Relaxed structures: SrO3

In SrO3, a fraction x of the Sr atoms was replaced by Ca. Every composition used one cell of 16 atoms with 4 of these sites, and the atoms and the lattice relaxed.

SrO3 (Aea2), relaxed in HSE06 (VASP):
{"group": "Aea2", "cell": {"a": 6.076, "b": 6.412, "c": 5.951}, "sites": [["O", "4a", 0, 0, 0.5261], ["O", "8b", 0.1247, 0.3632, 0.884], ["Sr", "4a", 0, 0, 0.9973]]}

Sr3CaO12 (C2), relaxed in PBEsol (GPAW):
{"group": "C2", "cell": {"a": 13.312, "b": 5.901, "c": 6.259, "beta": 117.77}, "sites": [["Ca", "2a", 0, 0.9916, 0], ["O", "2a", 0, 0.4877, 0], ["O", "2b", 0, 0.9676, 0.5], ["O", "4c", 0.0574, 0.1111, 0.4035], ["O", "4c", 0.0646, 0.6344, 0.924], ["O", "4c", 0.1769, 0.1139, 0.0456], ["O", "4c", 0.188, 0.6161, 0.5478], ["O", "4c", 0.2477, 0.9709, 0.2483], ["Sr", "2b", 0, 0.4967, 0.5], ["Sr", "4c", 0.2469, 0.999, 0.7498]]}

SrCaO6 (C2), relaxed in HSE06 (VASP):
{"group": "C2", "cell": {"a": 6.172, "b": 5.85, "c": 5.927, "beta": 90.32}, "sites": [["Ca", "2b", 0, 0.5047, 0.5], ["O", "2a", 0, 0.5335, 0], ["O", "2b", 0, 0.0196, 0.5], ["O", "4c", 0.1274, 0.3896, 0.8574], ["O", "4c", 0.1503, 0.8737, 0.6167], ["Sr", "2a", 0, 0.9985, 0]]}

SrCaO6 (C2), relaxed in PBEsol (GPAW):
{"group": "C2", "cell": {"a": 6.166, "b": 5.837, "c": 5.801, "beta": 90.36}, "sites": [["Ca", "2b", 0, 0.5084, 0.5], ["O", "2a", 0, 0.5338, 0], ["O", "2b", 0, 0.0194, 0.5], ["O", "4c", 0.1315, 0.3882, 0.8564], ["O", "4c", 0.1545, 0.8719, 0.6164], ["Sr", "2a", 0, 0.0009, 0]]}

SrCaO6 (C2), relaxed in r2SCAN (VASP):
{"group": "C2", "cell": {"a": 6.218, "b": 5.852, "c": 5.823, "beta": 90.41}, "sites": [["Ca", "2b", 0, 0.5079, 0.5], ["O", "2a", 0, 0.5348, 0], ["O", "2b", 0, 0.0208, 0.5], ["O", "4c", 0.1325, 0.3877, 0.8566], ["O", "4c", 0.1553, 0.8715, 0.6162], ["Sr", "2a", 0, 0.0008, 0]]}

SrCa3O12 (C2), relaxed in HSE06 (VASP):
{"group": "C2", "cell": {"a": 13.219, "b": 5.753, "c": 6.077, "beta": 117.29}, "sites": [["Ca", "2a", 0, 0.0012, 0], ["Ca", "4c", 0.2476, 0.0017, 0.7467], ["O", "2a", 0, 0.5234, 0], ["O", "2b", 0, 0.0403, 0.5], ["O", "4c", 0.0661, 0.8956, 0.7085], ["O", "4c", 0.0726, 0.3743, 0.1987], ["O", "4c", 0.1819, 0.879, 0.3251], ["O", "4c", 0.1923, 0.3751, 0.8405], ["O", "4c", 0.2488, 0.0249, 0.2503], ["Sr", "2b", 0, 0.4994, 0.5]]}
